Relaxed structures from a DFT study of interstitial H in amorphous Ga-Zn oxide (Ga:Zn = 1:1)

They can include metastable forms and reference structures, such as a clean host or a free molecule. Learned potentials proposed many of the starting structures, and made any amorphous part.

A periodic cell (Ga36HO90Zn36, charge +1), relaxed in HSE06:
163
Lattice="12.5286 0 0 0 12.5286 0 0 0 12.5286" pbc="T T T"
Ga 11.888 6.202 0.021
Zn 9.097 4.457 0.096
O 8.788 10.15 0.071
O 2.37 2.546 0.275
O 1.509 8.686 0.323
O 4.333 0.482 0.502
O 7.359 1.047 0.486
Ga 2.853 7.366 0.465
Ga 11.81 3.02 0.594
O 3.379 5.432 0.567
O 9.985 2.87 0.745
O 4.323 8.504 0.776
O 0.027 4.772 1.023
O 5.591 3.828 1.063
O 11.408 7.591 1.136
O 12.114 10.513 1.091
Ga 6.902 6.493 1.393
O 7.952 7.951 1.603
Ga 0.256 8.815 1.627
Ga 7.848 9.792 1.611
Zn 9.056 1.425 1.66
O 8.409 5.387 1.742
Zn 6.277 2.236 1.777
O 12.419 1.957 1.955
Zn 9.702 7.183 2.029
Zn 12.026 12.324 1.951
Ga 4.318 4.719 2.125
O 6.115 10.325 2.097
O 10.059 12.423 2.097
O 1.945 6.944 2.192
Ga 4.378 9.678 2.162
Zn 1.818 2.3 2.258
Ga 1.223 5.285 2.428
Zn 4.149 0.177 2.491
O 5.482 6.287 2.538
O 3.229 11.021 2.475
O 2.589 4.111 2.727
O 5.977 0.719 2.973
O 7.935 2.56 2.988
O 8.598 10.22 3.216
Ga 8.557 4.294 3.31
O 3.075 1.451 3.413
O 0.698 9.087 3.406
Zn 11.269 2.632 3.542
O 10.325 4.258 3.625
O 0.516 12.204 3.57
O 5.121 3.789 3.655
Zn 6.548 11.282 3.722
O 10.314 7.503 3.824
O 4.066 8.702 3.761
Zn 1.802 10.846 3.78
Ga 9.629 11.773 3.785
Ga 5.462 7.502 3.924
Zn 2.17 7.834 3.918
O 0.448 5.318 4.111
Ga 7.028 1.5 4.364
Zn 11.585 8.954 4.447
Ga 3.94 2.596 4.507
Zn 8.8 8.645 4.456
O 10.595 0.937 4.564
O 7.672 5.224 4.644
Zn 11.102 5.832 4.586
O 6.872 8.35 4.609
O 7.979 12.386 4.622
O 0.331 2.458 4.717
O 10.588 10.564 4.843
Ga 12.438 0.674 4.929
Ga 5.906 4.831 4.954
Ga 1.165 4.007 5.216
O 4.807 6.311 5.162
O 5.324 1.702 5.434
O 5.531 11.204 5.399
Zn 4.191 9.827 5.532
O 2.914 3.653 5.57
O 2.363 10.459 5.614
O 2.296 7.535 5.827
O 7.818 2.376 5.856
Zn 9.544 1.592 6.146
O 11.966 8.061 6.169
Zn 4.594 0.081 6.314
O 10.506 5.481 6.445
Zn 8.594 5.882 6.354
O 8.993 7.92 6.399
Zn 6.88 8.21 6.54
Zn 7.409 11.72 6.463
O 5.66 4.076 6.571
Ga 3.857 6.964 6.617
Zn 10.711 11.246 6.594
O 12.513 12.344 6.593
O 2.812 0.43 6.852
Ga 6.35 2.385 7.005
O 0.816 4.492 6.977
Ga 1.06 8.272 6.985
O 4.749 8.545 6.975
Ga 1.651 11.418 7.027
O 10.903 2.53 7.153
O 9.256 12.398 7.165
Ga 11.518 4.231 7.323
Ga 10.556 8.011 7.336
Zn 2.942 4.09 7.45
O 6.961 6.407 7.411
O 7.172 9.968 7.47
O 6.316 0.549 7.602
H 1.059 6.103 7.834
O 3.918 5.713 7.941
O 0.871 9.853 7.868
Zn 11.959 1.202 7.976
O 10.394 9.864 8.012
Ga 5.733 5.12 8.123
O 1.291 6.936 8.301
O 3.754 2.589 8.378
Ga 2.472 1.257 8.512
Zn 5.425 9.402 8.568
Ga 8.628 9.905 8.589
O 6.362 3.225 8.77
O 4.841 11.222 8.948
O 1.77 11.987 8.908
O 0.877 2.063 8.989
O 10.913 7.326 9.01
Zn 9.453 0.302 9.063
O 8.9 5.303 9.095
Zn 12.095 10.695 9.091
O 11.684 4.482 9.179
Ga 6.397 12.211 9.243
Zn 7.713 6.844 9.273
O 11.392 12.491 9.421
Zn 8.208 3.593 9.484
O 8.049 11.415 9.624
Ga 4.928 2.35 9.8
Ga 10.499 5.722 9.836
O 6.047 5.771 9.841
O 8.344 8.571 9.809
O 9.034 1.924 9.877
Ga 3.281 11.564 9.854
Ga 0.441 3.521 10.052
Zn 1.93 6.394 10.069
O 3.425 0.922 10.322
Zn 11.99 8.218 10.322
O 5.621 8.665 10.337
O 6.101 1.005 10.535
O 1.931 4.458 10.487
Zn 12.521 0.717 10.789
Ga 5.129 6.993 10.854
O 11.947 9.982 10.916
O 4.591 3.629 11.074
O 0.275 6.713 11.093
O 3.337 7.141 11.12
Zn 7.561 9.811 11.112
O 2.97 10.488 11.21
Zn 8.079 1.792 11.438
O 12.209 2.564 11.411
O 7.674 3.763 11.501
O 10.352 5.617 11.69
Zn 4.587 9.667 11.73
O 6.092 10.917 11.742
Ga 2.975 4.046 11.947
Ga 6.04 4.439 11.878
Zn 1.181 10.475 12.033
Ga 2.774 0.894 12.118
O 1.181 12.497 12.085
Ga 5.939 0.084 12.266
O 6.17 6.26 12.273
Zn 10.641 10.22 12.442

A periodic cell (Ga36HO90Zn36, charge -1), relaxed in r2SCAN:
163
Lattice="12.5286 0 0 0 12.5286 0 0 0 12.5286" pbc="T T T"
Zn 9.068 4.433 0.089
O 8.84 10.126 0.062
O 2.329 2.525 0.27
O 1.484 8.605 0.317
O 4.306 0.487 0.455
O 7.364 1.013 0.458
Ga 11.823 3.026 0.534
Ga 2.856 7.32 0.48
O 3.368 5.363 0.579
O 9.989 2.864 0.74
O 4.346 8.464 0.759
O 0.058 4.75 0.979
O 12.101 10.474 1.049
O 5.609 3.807 1.07
O 11.449 7.476 1.225
Ga 6.88 6.481 1.4
Zn 9.09 1.389 1.634
O 7.951 7.929 1.631
Ga 0.2 8.81 1.602
Ga 7.92 9.784 1.603
Zn 6.295 2.205 1.749
O 8.383 5.364 1.736
Zn 12.023 12.306 1.835
O 12.383 1.919 1.882
Zn 9.705 7.135 2.013
Ga 4.288 4.656 2.129
Ga 4.405 9.657 2.138
O 6.151 10.308 2.063
O 10.041 12.369 2.092
O 2.054 6.901 2.24
Zn 1.754 2.247 2.319
Zn 4.159 0.167 2.447
Ga 1.225 5.279 2.398
O 3.242 11.008 2.379
O 5.454 6.244 2.541
O 2.551 4.059 2.754
O 5.993 0.691 2.943
O 7.949 2.542 2.966
Ga 8.541 4.288 3.311
O 8.61 10.187 3.258
O 3.084 1.407 3.414
Zn 11.231 2.671 3.444
O 0.683 9.074 3.391
O 0.54 12.231 3.457
O 10.318 4.306 3.612
O 5.093 3.745 3.659
O 4.038 8.698 3.744
Zn 1.795 10.837 3.672
Zn 6.592 11.254 3.695
O 10.293 7.506 3.816
Ga 9.672 11.764 3.803
Ga 5.399 7.464 3.924
Zn 2.116 7.814 3.965
O 0.452 5.378 4.086
Ga 7.043 1.486 4.348
Zn 8.741 8.563 4.427
O 10.599 1.003 4.487
O 0.392 2.503 4.502
Ga 3.925 2.544 4.546
Zn 11.57 8.948 4.467
O 7.624 5.214 4.632
Zn 11.119 5.876 4.617
O 6.813 8.315 4.601
O 8.007 12.382 4.604
Ga 12.446 0.73 4.801
O 10.711 10.629 4.844
Ga 5.851 4.817 4.95
Ga 1.181 4.027 5.152
O 4.721 6.283 5.169
O 5.353 1.665 5.425
O 5.607 11.168 5.381
Zn 4.241 9.813 5.497
O 2.478 10.566 5.474
O 2.909 3.616 5.604
O 7.845 2.374 5.84
O 2.227 7.567 5.891
Zn 9.578 1.57 6.12
O 11.928 7.913 6.13
Zn 4.669 0.019 6.319
O 8.926 7.851 6.345
O 10.452 5.464 6.434
Zn 8.547 5.826 6.353
O 0.064 0.001 6.485
Zn 6.861 8.175 6.543
Zn 7.508 11.685 6.45
O 5.648 4.05 6.565
Ga 3.785 6.96 6.648
Zn 10.923 11.175 6.664
O 2.902 0.456 6.831
Ga 1.668 11.501 6.84
O 0.796 4.492 6.9
Ga 6.377 2.37 6.998
O 4.745 8.523 6.951
O 10.906 2.56 7.098
Ga 0.961 8.295 7.062
O 9.347 12.356 7.099
Ga 11.524 4.262 7.316
Ga 10.499 7.957 7.298
O 6.924 6.363 7.425
O 0.516 10.086 7.396
Zn 2.748 4.069 7.516
O 7.148 9.948 7.462
O 6.378 0.52 7.579
Zn 12.005 1.275 7.946
O 10.314 9.781 7.928
O 3.835 5.686 7.962
Ga 5.672 5.08 8.123
O 3.8 2.605 8.355
Ga 2.516 1.245 8.491
Zn 5.423 9.37 8.553
Ga 8.62 9.852 8.578
O 0.984 2.202 8.749
O 1.333 7.737 8.744
O 6.403 3.211 8.763
O 1.798 11.867 8.804
O 4.853 11.208 8.909
Zn 9.521 0.256 8.998
O 10.9 7.32 8.97
O 8.935 5.301 9.147
Zn 12.445 10.859 9.112
O 11.671 4.433 9.179
Ga 6.428 12.176 9.222
O 11.461 0.014 9.321
Zn 7.706 6.79 9.287
Zn 8.266 3.58 9.474
O 8.086 11.396 9.607
O 9.027 1.871 9.826
Ga 4.952 2.343 9.776
O 6.013 5.713 9.849
O 8.266 8.539 9.812
Ga 3.289 11.523 9.826
Ga 10.575 5.76 9.872
Ga 0.455 3.446 10.006
Zn 1.909 6.377 9.963
Zn 12.344 8.232 9.996
O 3.376 0.885 10.284
O 5.551 8.624 10.31
O 1.939 4.431 10.43
O 6.092 0.978 10.505
Ga 5.092 6.951 10.849
O 12.105 9.967 10.788
O 0.175 6.592 10.982
O 4.588 3.579 11.084
O 3.307 7.04 11.149
Zn 7.608 9.815 11.13
Zn 12.013 0.525 11.167
O 2.983 10.484 11.219
Zn 8.111 1.724 11.407
O 12.203 2.499 11.36
O 7.668 3.703 11.49
O 10.316 5.593 11.723
Zn 4.595 9.639 11.721
O 6.093 10.902 11.687
Ga 2.948 4.014 11.92
Ga 6.041 4.411 11.868
Zn 1.175 10.415 12.01
H 10.701 12.364 11.964
Ga 2.692 0.864 12.091
O 1.128 12.444 12.112
Ga 5.918 0.069 12.239
Zn 10.677 10.647 12.236
O 6.174 6.239 12.267
Ga 11.884 6.203 12.514

A periodic cell (Ga36HO90Zn36, charge -1), relaxed in HSE06:
163
Lattice="12.5286 0 0 0 12.5286 0 0 0 12.5286" pbc="T T T"
Zn 9.07 4.429 0.089
O 8.849 10.126 0.074
O 2.345 2.522 0.255
O 1.49 8.598 0.324
O 4.305 0.479 0.445
O 7.353 1.007 0.45
Ga 11.818 3.03 0.542
Ga 2.863 7.321 0.487
O 3.368 5.362 0.581
O 9.988 2.86 0.74
O 4.34 8.473 0.76
O 0.055 4.755 0.986
O 5.596 3.795 1.068
O 12.113 10.47 1.051
O 11.453 7.48 1.223
Ga 6.885 6.482 1.391
Zn 9.082 1.381 1.62
O 7.957 7.927 1.615
Ga 0.205 8.808 1.601
Ga 7.921 9.778 1.607
Zn 6.301 2.2 1.749
O 8.374 5.36 1.733
O 12.389 1.936 1.89
Zn 12.011 12.298 1.852
Zn 9.71 7.145 2.013
Ga 4.292 4.662 2.123
Ga 4.412 9.654 2.14
O 6.156 10.296 2.068
O 10.039 12.376 2.111
O 2.056 6.895 2.242
Zn 1.771 2.258 2.287
Zn 4.157 0.169 2.438
Ga 1.228 5.277 2.401
O 3.257 11.002 2.396
O 5.462 6.249 2.531
O 2.557 4.064 2.74
O 5.99 0.69 2.949
O 7.942 2.539 2.967
Ga 8.536 4.283 3.303
O 8.606 10.186 3.257
O 3.089 1.419 3.397
O 0.686 9.071 3.387
Zn 11.241 2.668 3.459
O 0.532 12.227 3.467
O 10.309 4.296 3.598
O 5.092 3.76 3.655
O 4.052 8.692 3.741
Zn 1.798 10.842 3.676
Zn 6.59 11.258 3.694
O 10.298 7.503 3.816
Ga 9.665 11.76 3.811
Ga 5.407 7.459 3.918
Zn 2.124 7.82 3.963
O 0.45 5.353 4.083
Ga 7.044 1.482 4.347
Zn 8.749 8.564 4.43
O 10.597 0.996 4.497
O 0.378 2.49 4.533
Ga 3.926 2.555 4.526
Zn 11.579 8.942 4.475
O 7.626 5.199 4.63
Zn 11.113 5.857 4.606
O 6.824 8.296 4.596
O 8.004 12.381 4.602
Ga 12.438 0.721 4.809
O 10.698 10.619 4.844
Ga 5.856 4.816 4.949
Ga 1.175 4.013 5.157
O 4.733 6.284 5.164
O 5.349 1.68 5.415
O 5.597 11.177 5.376
Zn 4.24 9.814 5.493
O 2.482 10.579 5.479
O 2.908 3.617 5.585
O 7.839 2.361 5.84
O 2.231 7.574 5.896
Zn 9.579 1.571 6.128
O 11.932 7.928 6.148
Zn 4.66 0.038 6.304
Zn 8.558 5.83 6.345
O 8.938 7.849 6.349
O 10.46 5.441 6.423
Zn 6.866 8.172 6.536
Zn 7.493 11.693 6.451
O 0.058 12.518 6.489
O 5.657 4.054 6.564
Ga 3.793 6.966 6.635
Zn 10.899 11.18 6.66
O 2.896 0.453 6.845
Ga 1.666 11.501 6.846
O 0.797 4.467 6.902
O 4.75 8.522 6.943
Ga 6.374 2.372 6.991
O 10.899 2.556 7.121
Ga 0.968 8.295 7.073
O 9.333 12.358 7.104
Ga 11.527 4.254 7.321
Ga 10.502 7.974 7.306
O 6.936 6.365 7.425
O 0.537 10.082 7.416
Zn 2.771 4.073 7.495
O 7.147 9.946 7.455
O 6.36 0.527 7.577
Zn 12.017 1.272 7.947
O 3.85 5.689 7.938
O 10.301 9.789 7.928
Ga 5.681 5.092 8.115
O 3.792 2.606 8.362
Ga 2.514 1.247 8.498
Zn 5.419 9.373 8.548
Ga 8.608 9.856 8.573
O 1.324 7.729 8.748
O 0.982 2.191 8.776
O 6.398 3.211 8.753
O 1.803 11.87 8.808
O 4.854 11.207 8.918
Zn 9.519 0.257 9.003
O 10.883 7.324 8.972
Zn 12.461 10.876 9.122
O 11.679 4.443 9.18
O 8.941 5.301 9.164
Ga 6.417 12.183 9.215
O 11.455 0.017 9.325
Zn 7.712 6.788 9.293
Zn 8.257 3.584 9.475
O 8.07 11.399 9.597
O 9.007 1.869 9.821
Ga 4.955 2.355 9.769
O 6.011 5.717 9.84
O 8.248 8.553 9.807
Ga 3.29 11.525 9.825
Ga 10.581 5.761 9.877
Ga 0.454 3.451 10.012
Zn 1.896 6.387 9.989
Zn 12.333 8.227 9.992
O 3.38 0.881 10.277
O 5.529 8.61 10.297
O 1.931 4.435 10.444
O 6.08 0.978 10.499
Ga 5.089 6.943 10.844
O 12.113 9.966 10.785
O 0.156 6.593 10.988
O 4.59 3.584 11.08
Zn 7.63 9.84 11.134
Zn 12.024 0.539 11.165
O 3.311 7.029 11.161
O 2.988 10.488 11.214
Zn 8.085 1.734 11.398
O 12.202 2.514 11.371
O 7.66 3.706 11.496
O 10.317 5.592 11.726
Zn 4.597 9.632 11.707
O 6.095 10.899 11.692
Ga 2.952 4.018 11.918
Ga 6.035 4.406 11.879
Zn 1.182 10.412 12.009
H 10.71 12.376 11.99
Ga 2.699 0.863 12.077
O 1.14 12.447 12.095
Ga 5.911 0.064 12.228
Zn 10.692 10.637 12.236
O 6.17 6.231 12.264
Ga 11.879 6.2 12.52

A periodic cell (Ga36HO90Zn36, charge -1), relaxed in r2SCAN:
163
Lattice="12.5286 0 0 0 12.5286 0 0 0 12.5286" pbc="T T T"
O 8.852 10.052 0.026
Zn 9.111 4.481 0.085
O 2.387 2.452 0.237
O 1.564 8.75 0.323
Ga 2.841 7.356 0.417
O 4.367 0.531 0.521
O 7.386 1.101 0.49
Ga 11.814 3.035 0.568
O 3.351 5.401 0.551
O 4.33 8.512 0.749
O 9.984 2.902 0.765
O 12.527 4.777 1.045
O 12.091 10.479 1.044
O 5.629 3.868 1.058
O 11.422 7.612 1.115
Ga 6.908 6.5 1.423
O 7.966 7.951 1.649
Ga 0.284 8.821 1.622
Ga 7.881 9.8 1.582
Zn 9.065 1.438 1.659
O 8.418 5.391 1.743
Zn 6.273 2.259 1.777
Zn 12.044 12.327 1.816
O 12.411 1.943 1.912
Zn 9.731 7.188 2.015
Ga 4.303 4.715 2.107
O 6.134 10.272 2.147
O 10.066 12.431 2.065
Zn 1.838 2.265 2.172
O 1.938 6.962 2.182
Ga 4.374 9.662 2.164
Ga 1.222 5.289 2.413
O 3.231 11.027 2.44
Zn 4.158 0.182 2.478
O 5.46 6.294 2.539
O 2.576 4.092 2.715
O 5.987 0.725 2.959
O 7.94 2.569 2.996
O 8.643 10.215 3.197
Ga 8.561 4.306 3.317
O 3.054 1.432 3.407
O 0.699 9.094 3.418
Zn 11.248 2.658 3.461
O 0.484 12.193 3.491
O 5.115 3.774 3.635
O 10.333 4.294 3.638
Zn 6.55 11.279 3.727
O 10.326 7.513 3.815
O 4.03 8.7 3.771
Zn 1.801 10.865 3.751
Ga 9.658 11.783 3.765
Ga 5.434 7.506 3.939
Zn 2.131 7.815 3.96
O 0.471 5.367 4.117
Ga 7.024 1.503 4.37
Zn 8.791 8.629 4.431
O 10.569 0.98 4.518
Ga 3.922 2.582 4.503
Zn 11.593 8.959 4.488
O 0.335 2.482 4.603
O 7.644 5.238 4.634
Zn 11.129 5.871 4.619
O 6.863 8.347 4.601
O 7.984 12.382 4.606
Ga 12.423 0.707 4.835
O 10.629 10.594 4.845
Ga 5.872 4.834 4.947
Ga 1.171 4 5.178
O 4.75 6.305 5.159
O 5.309 1.688 5.429
O 5.541 11.213 5.405
O 2.93 3.686 5.547
Zn 4.196 9.836 5.547
O 2.41 10.54 5.566
O 7.802 2.385 5.868
O 2.248 7.555 5.886
Zn 9.541 1.6 6.132
O 11.939 7.945 6.158
Zn 4.587 0.065 6.353
O 10.481 5.454 6.438
Zn 8.579 5.853 6.356
O 8.974 7.892 6.374
Zn 6.881 8.197 6.539
Zn 7.43 11.725 6.46
O 12.511 12.47 6.525
O 5.628 4.087 6.565
Ga 3.815 6.963 6.644
Zn 10.796 11.242 6.615
O 2.82 0.435 6.901
O 4.792 8.518 6.943
Ga 6.306 2.397 7.018
O 0.816 4.359 6.957
Ga 1.606 11.484 6.962
Ga 0.997 8.273 7.074
O 9.28 12.392 7.137
O 10.867 2.539 7.171
Ga 11.526 4.236 7.325
Ga 10.531 7.996 7.347
O 6.938 6.376 7.387
O 7.159 9.972 7.437
Zn 2.831 4.041 7.474
O 0.548 10.024 7.545
O 6.335 0.561 7.594
Zn 11.973 1.23 7.965
O 3.839 5.7 7.973
O 10.34 9.856 7.989
Ga 5.682 5.11 8.143
O 3.797 2.571 8.286
Ga 2.549 1.16 8.644
Zn 5.398 9.416 8.556
Ga 8.595 9.92 8.581
O 1.292 7.537 8.695
O 6.351 3.264 8.783
O 1.757 11.905 8.932
Zn 9.441 0.314 9.031
O 0.892 1.997 9.028
O 10.916 7.355 9.028
H 3.023 9.365 8.977
O 4.848 11.246 8.959
O 8.912 5.316 9.073
Zn 12.052 10.677 9.084
O 11.691 4.494 9.178
Zn 7.712 6.843 9.231
Ga 6.361 12.241 9.25
Zn 8.214 3.609 9.449
O 11.371 12.489 9.408
Ga 3.099 10.806 9.576
O 8.027 11.431 9.621
Ga 4.857 2.365 9.824
Ga 10.512 5.761 9.83
O 6.037 5.853 9.829
O 8.3 8.566 9.782
O 9.036 1.941 9.853
Zn 2.073 6.308 9.918
Ga 0.468 3.522 10.021
Zn 12.483 8.111 10.035
O 3.421 1.149 10.338
O 2.014 4.395 10.4
O 5.61 8.783 10.4
O 6.127 1.038 10.553
Zn 12.521 0.74 10.759
O 12.078 9.846 10.843
Ga 5.163 7.083 10.889
O 4.619 3.713 11.053
O 3.368 7.137 11.111
Zn 7.536 9.79 11.106
O 0.445 6.616 11.154
Zn 8.07 1.815 11.412
O 12.179 2.602 11.378
O 3.062 10.935 11.404
O 7.696 3.801 11.476
O 10.357 5.646 11.684
Zn 4.579 9.823 11.801
Ga 2.977 3.972 11.934
Ga 6.064 4.489 11.861
O 6.185 10.923 11.906
Ga 2.799 0.707 12.025
Zn 1.175 10.522 12.036
O 1.061 0.003 12.163
Ga 5.957 0.126 12.271
O 6.215 6.307 12.279
Zn 10.713 10.007 12.294
Ga 11.917 6.222 12.52

A periodic cell (Ga36HO90Zn36, charge -1), relaxed in HSE06:
163
Lattice="12.5286 0 0 0 12.5286 0 0 0 12.5286" pbc="T T T"
Ga 11.907 6.221 0
O 8.854 10.058 0.04
Zn 9.108 4.472 0.085
O 2.394 2.473 0.235
O 1.555 8.729 0.334
Ga 2.853 7.361 0.441
O 4.35 0.512 0.506
O 7.367 1.087 0.484
Ga 11.812 3.043 0.574
O 3.354 5.406 0.56
O 9.987 2.897 0.766
O 4.329 8.519 0.764
O 12.096 10.484 1.038
O 5.611 3.854 1.059
O 0.001 4.785 1.051
O 11.424 7.61 1.122
Ga 6.909 6.5 1.415
Zn 9.053 1.43 1.64
O 7.969 7.947 1.636
Ga 0.276 8.829 1.62
Ga 7.89 9.794 1.594
O 8.406 5.385 1.741
Zn 6.28 2.254 1.778
Zn 12.027 12.318 1.844
O 12.412 1.954 1.913
Zn 9.73 7.19 2.02
Ga 4.304 4.718 2.108
O 10.058 12.433 2.08
Zn 1.837 2.281 2.173
O 1.957 6.953 2.199
Ga 4.39 9.664 2.172
O 6.146 10.272 2.15
Ga 1.226 5.292 2.419
Zn 4.149 0.189 2.468
O 5.468 6.293 2.535
O 3.25 11.021 2.461
O 2.579 4.099 2.709
O 5.98 0.727 2.968
O 7.934 2.566 2.995
O 8.656 10.204 3.2
Ga 8.554 4.302 3.31
O 3.061 1.446 3.397
O 0.695 9.093 3.411
Zn 11.252 2.657 3.471
O 0.488 12.198 3.5
O 5.114 3.783 3.637
O 10.323 4.287 3.62
Zn 6.537 11.297 3.725
O 10.33 7.508 3.818
O 4.046 8.698 3.772
Zn 1.803 10.869 3.754
Ga 9.651 11.777 3.772
Ga 5.438 7.497 3.937
Zn 2.138 7.829 3.962
O 0.468 5.345 4.115
Ga 7.027 1.502 4.371
Zn 8.793 8.619 4.435
O 10.569 0.978 4.522
Ga 3.928 2.588 4.495
Zn 11.597 8.953 4.495
O 0.331 2.472 4.613
O 7.645 5.222 4.633
Zn 11.124 5.852 4.61
O 6.872 8.319 4.597
O 7.983 12.38 4.602
Ga 12.415 0.702 4.84
O 10.639 10.599 4.842
Ga 5.875 4.832 4.949
Ga 1.167 3.988 5.182
O 4.755 6.301 5.155
O 5.312 1.699 5.426
O 5.536 11.219 5.406
O 2.925 3.679 5.536
Zn 4.197 9.836 5.546
O 2.414 10.552 5.569
O 7.803 2.374 5.867
O 2.253 7.57 5.895
Zn 9.546 1.598 6.14
O 11.944 7.959 6.174
Zn 4.593 0.08 6.353
O 10.483 5.431 6.427
Zn 8.585 5.855 6.352
O 8.985 7.89 6.379
Zn 6.886 8.195 6.536
Zn 7.427 11.729 6.463
O 12.514 12.471 6.526
O 5.643 4.088 6.566
Ga 3.822 6.969 6.634
Zn 10.787 11.242 6.613
O 2.824 0.431 6.915
O 4.805 8.513 6.929
Ga 6.314 2.4 7.015
O 0.814 4.343 6.956
Ga 1.607 11.488 6.961
Ga 1.001 8.282 7.085
O 9.278 12.393 7.14
O 10.872 2.536 7.181
Ga 11.527 4.232 7.328
O 6.949 6.375 7.394
Ga 10.534 8.014 7.352
O 7.165 9.969 7.435
Zn 2.846 4.047 7.458
O 0.552 10.032 7.548
O 6.332 0.568 7.595
O 3.855 5.702 7.948
Zn 11.989 1.232 7.966
O 10.334 9.862 7.993
Ga 5.69 5.117 8.137
O 3.784 2.575 8.296
Ga 2.549 1.159 8.649
Zn 5.387 9.417 8.552
Ga 8.591 9.92 8.582
O 1.289 7.554 8.706
O 6.345 3.262 8.778
H 3.054 9.383 8.87
O 1.758 11.904 8.927
Zn 9.444 0.313 9.037
O 0.898 1.998 9.047
O 10.901 7.351 9.023
O 4.859 11.25 8.958
O 8.918 5.314 9.097
Zn 12.065 10.699 9.088
O 11.695 4.496 9.178
Zn 7.717 6.838 9.242
Ga 6.362 12.245 9.247
O 11.373 12.502 9.411
Zn 8.206 3.611 9.457
Ga 3.105 10.803 9.547
O 8.022 11.433 9.615
Ga 4.854 2.373 9.819
O 6.032 5.849 9.825
Ga 10.521 5.76 9.838
O 8.294 8.574 9.784
O 9.015 1.935 9.852
Ga 0.469 3.531 10.025
Zn 2.047 6.335 9.955
Zn 12.456 8.113 10.03
O 3.43 1.143 10.334
O 2.003 4.412 10.415
O 5.604 8.76 10.385
O 6.117 1.036 10.55
Zn 0.002 0.759 10.757
O 12.073 9.851 10.837
Ga 5.157 7.07 10.883
O 4.616 3.711 11.055
O 0.399 6.612 11.142
O 3.369 7.132 11.134
Zn 7.549 9.804 11.112
Zn 8.027 1.815 11.397
O 12.187 2.617 11.387
O 3.05 10.855 11.361
O 7.683 3.796 11.487
O 10.354 5.641 11.692
Zn 4.582 9.795 11.784
Ga 2.979 3.993 11.934
Ga 6.054 4.482 11.874
O 6.175 10.917 11.897
Ga 2.793 0.751 12.02
Zn 1.187 10.511 12.024
O 1.089 0.003 12.135
Ga 5.94 0.114 12.261
O 6.207 6.297 12.278
Zn 10.716 10.021 12.288
